Relaxed structures from a DFT study of these cases:
- Mo in place of one Ru atom 0.2 Å below the Ru/Si-terminated CsCl-type RuSi(110) surface
- Mo in place of one Ru atom 2.2 Å below the Ru/Si-terminated CsCl-type RuSi(110) surface
- Mo in place of one Ru atom 4.2 Å below the Ru/Si-terminated CsCl-type RuSi(110) surface

They can include metastable forms, forms that only their symmetry keeps from distorting, and reference structures, such as a clean host or a free molecule. Many lattices were held, and may come from another functional. Learned potentials proposed many of the starting structures, and made any amorphous part.

A slab (1 Mo, 35 Ru and 36 Si atoms), relaxed in rev-vdW-DF2 with the first 24 atoms held:
72
Lattice="8.7915 0 0 -2.9305 8.2887 0 0 0 23.9" pbc="T T F"
Ru 4.396 0 5.5
Si 1.954 0.691 5.5
Ru -0.488 1.381 5.5
Si 5.861 2.072 5.5
Ru 3.419 2.763 5.5
Si 0.977 3.454 5.5
Ru -1.465 4.144 5.5
Si 4.884 4.835 5.5
Ru 2.442 5.526 5.5
Si 0 6.216 5.5
Ru -2.442 6.907 5.5
Si 3.907 7.598 5.5
Si 0 0 7.572
Ru 6.349 0.691 7.572
Si 3.907 1.381 7.572
Ru 1.465 2.072 7.572
Si -0.977 2.763 7.572
Ru 5.373 3.454 7.572
Si 2.93 4.144 7.572
Ru 0.488 4.835 7.572
Si -1.954 5.526 7.572
Ru 4.396 6.216 7.572
Si 1.954 6.907 7.572
Ru -0.489 7.598 7.572
Ru 4.399 0.001 9.632
Si 1.954 0.689 9.643
Ru 8.301 1.381 9.628
Si 5.861 2.072 9.645
Ru 3.421 2.764 9.629
Si 0.976 3.455 9.643
Ru 7.323 4.144 9.632
Si 4.883 4.835 9.645
Ru 2.442 5.526 9.63
Si 0 6.216 9.645
Ru -2.442 6.907 9.63
Si 3.909 7.598 9.645
Si -0.001 0.005 11.731
Ru 6.352 0.693 11.707
Si 3.905 1.386 11.734
Ru 1.465 2.072 11.68
Si -0.973 2.758 11.734
Ru 5.371 3.452 11.707
Si 2.932 4.139 11.731
Ru 0.489 4.832 11.696
Si -1.951 5.526 11.724
Ru 4.396 6.217 11.698
Si 1.952 6.906 11.724
Ru -0.488 7.601 11.696
Ru -0.459 1.393 13.743
Ru 3.39 2.751 13.743
Ru -1.462 4.149 13.732
Ru 2.438 5.528 13.726
Ru -2.437 6.904 13.727
Ru 1.463 8.283 13.731
Si 1.954 0.688 13.834
Si 5.862 2.072 13.833
Si 0.978 3.455 13.834
Si 4.88 4.828 13.823
Si 0.001 6.216 13.824
Si 3.912 7.605 13.823
Ru 6.334 0.675 15.761
Ru 5.39 3.468 15.761
Ru 0.492 4.843 15.765
Ru 4.396 6.216 15.751
Ru -0.49 7.587 15.764
Mo 1.466 2.071 15.93
Si -1.946 5.531 15.944
Si 1.947 6.901 15.943
Si 3.947 1.369 15.954
Si 7.777 2.774 15.955
Si 2.951 4.186 15.963
Si 5.842 8.245 15.963

A slab (1 Mo, 35 Ru and 36 Si atoms), relaxed in rev-vdW-DF2 with the first 24 atoms held:
72
Lattice="8.7915 0 0 -2.9305 8.2887 0 0 0 23.9" pbc="T T F"
Ru 4.396 0 5.5
Si 1.954 0.691 5.5
Ru -0.488 1.381 5.5
Si 5.861 2.072 5.5
Ru 3.419 2.763 5.5
Si 0.977 3.454 5.5
Ru -1.465 4.144 5.5
Si 4.884 4.835 5.5
Ru 2.442 5.526 5.5
Si 0 6.216 5.5
Ru -2.442 6.907 5.5
Si 3.907 7.598 5.5
Si 0 0 7.572
Ru 6.349 0.691 7.572
Si 3.907 1.381 7.572
Ru 1.465 2.072 7.572
Si -0.977 2.763 7.572
Ru 5.373 3.454 7.572
Si 2.93 4.144 7.572
Ru 0.488 4.835 7.572
Si -1.954 5.526 7.572
Ru 4.396 6.216 7.572
Si 1.954 6.907 7.572
Ru -0.489 7.598 7.572
Ru 4.396 -0.001 9.625
Ru 8.299 1.381 9.633
Ru 3.398 2.755 9.61
Ru -1.465 4.144 9.622
Ru 2.463 5.533 9.61
Ru -2.437 6.907 9.633
Si 1.952 0.69 9.651
Si 5.854 2.073 9.653
Si 0.979 3.457 9.652
Si 4.883 4.83 9.652
Si 0.007 6.215 9.653
Si 3.91 7.598 9.651
Ru 6.347 0.682 11.699
Si 3.906 1.385 11.729
Ru 1.461 2.064 11.697
Si 7.815 2.754 11.72
Ru 5.328 3.437 11.668
Si 2.931 4.143 11.729
Ru 0.533 4.85 11.668
Si -1.953 5.531 11.721
Ru 4.401 6.222 11.697
Si 1.956 6.902 11.729
Ru -0.486 7.604 11.7
Si -2.93 8.287 11.746
Ru 3.395 2.753 13.745
Mo -1.465 4.142 13.733
Ru 2.467 5.532 13.744
Ru 1.465 8.287 13.741
Si 1.945 0.687 13.849
Ru 8.308 1.356 13.757
Ru -2.447 6.927 13.756
Si 3.916 7.598 13.849
Si 5.846 2.065 13.853
Si 0.984 3.455 13.858
Si 4.878 4.83 13.859
Si 0.015 6.22 13.853
Ru 6.343 0.687 15.792
Ru 1.459 2.067 15.8
Ru 5.331 3.431 15.822
Ru 0.53 4.854 15.822
Ru 4.402 6.219 15.8
Ru -0.482 7.597 15.792
Si 2.931 4.142 15.944
Si -2.93 8.287 15.922
Si 3.9 1.362 15.956
Si -0.982 2.788 15.959
Si 6.843 5.498 15.959
Si 1.96 6.922 15.956

A slab (1 Mo, 35 Ru and 36 Si atoms), relaxed in rev-vdW-DF2 with the first 24 atoms held:
72
Lattice="8.7915 0 0 -2.9305 8.2887 0 0 0 23.9" pbc="T T F"
Ru 4.396 0 5.5
Si 1.954 0.691 5.5
Ru -0.488 1.381 5.5
Si 5.861 2.072 5.5
Ru 3.419 2.763 5.5
Si 0.977 3.454 5.5
Ru -1.465 4.144 5.5
Si 4.884 4.835 5.5
Ru 2.442 5.526 5.5
Si 0 6.216 5.5
Ru -2.442 6.907 5.5
Si 3.907 7.598 5.5
Si 0 0 7.572
Ru 6.349 0.691 7.572
Si 3.907 1.381 7.572
Ru 1.465 2.072 7.572
Si -0.977 2.763 7.572
Ru 5.373 3.454 7.572
Si 2.93 4.144 7.572
Ru 0.488 4.835 7.572
Si -1.954 5.526 7.572
Ru 4.396 6.216 7.572
Si 1.954 6.907 7.572
Ru -0.489 7.598 7.572
Ru 4.415 0.006 9.606
Ru 8.299 1.385 9.623
Ru 3.423 2.771 9.623
Ru 7.322 4.136 9.623
Ru 2.446 5.522 9.623
Ru 6.329 6.901 9.607
Si 1.956 0.689 9.66
Si 5.859 2.067 9.653
Si 0.977 3.454 9.658
Si 4.886 4.84 9.653
Si -0.002 6.218 9.66
Si 3.907 7.598 9.653
Ru 6.362 0.693 11.703
Si 3.916 1.384 11.735
Ru 1.459 2.103 11.698
Si -0.97 2.765 11.732
Ru 5.372 3.453 11.7
Si 2.923 4.142 11.732
Ru 0.494 4.804 11.698
Si 6.829 5.523 11.735
Ru 4.383 6.214 11.704
Si 1.958 6.908 11.738
Si 5.856 8.287 11.738
Mo -0.489 7.598 11.774
Ru 8.299 1.386 13.743
Ru 3.43 2.771 13.745
Ru 7.314 4.135 13.744
Ru 2.446 5.519 13.743
Ru 4.469 0.023 13.808
Si 0.977 3.452 13.822
Ru 6.277 6.882 13.808
Si 1.956 0.688 13.857
Si 5.872 2.07 13.862
Si 4.873 4.835 13.862
Si -0.003 6.217 13.857
Si 3.907 7.597 13.877
Ru 6.414 0.712 15.834
Ru 1.475 2.074 15.77
Ru 5.373 3.453 15.796
Ru 0.478 4.83 15.77
Ru 4.331 6.193 15.834
Ru -0.488 7.596 15.803
Si 3.925 1.37 15.945
Si -0.965 2.779 15.949
Si 2.918 4.126 15.949
Si 6.82 5.535 15.945
Si 1.941 6.932 15.954
Si -2.919 8.262 15.954
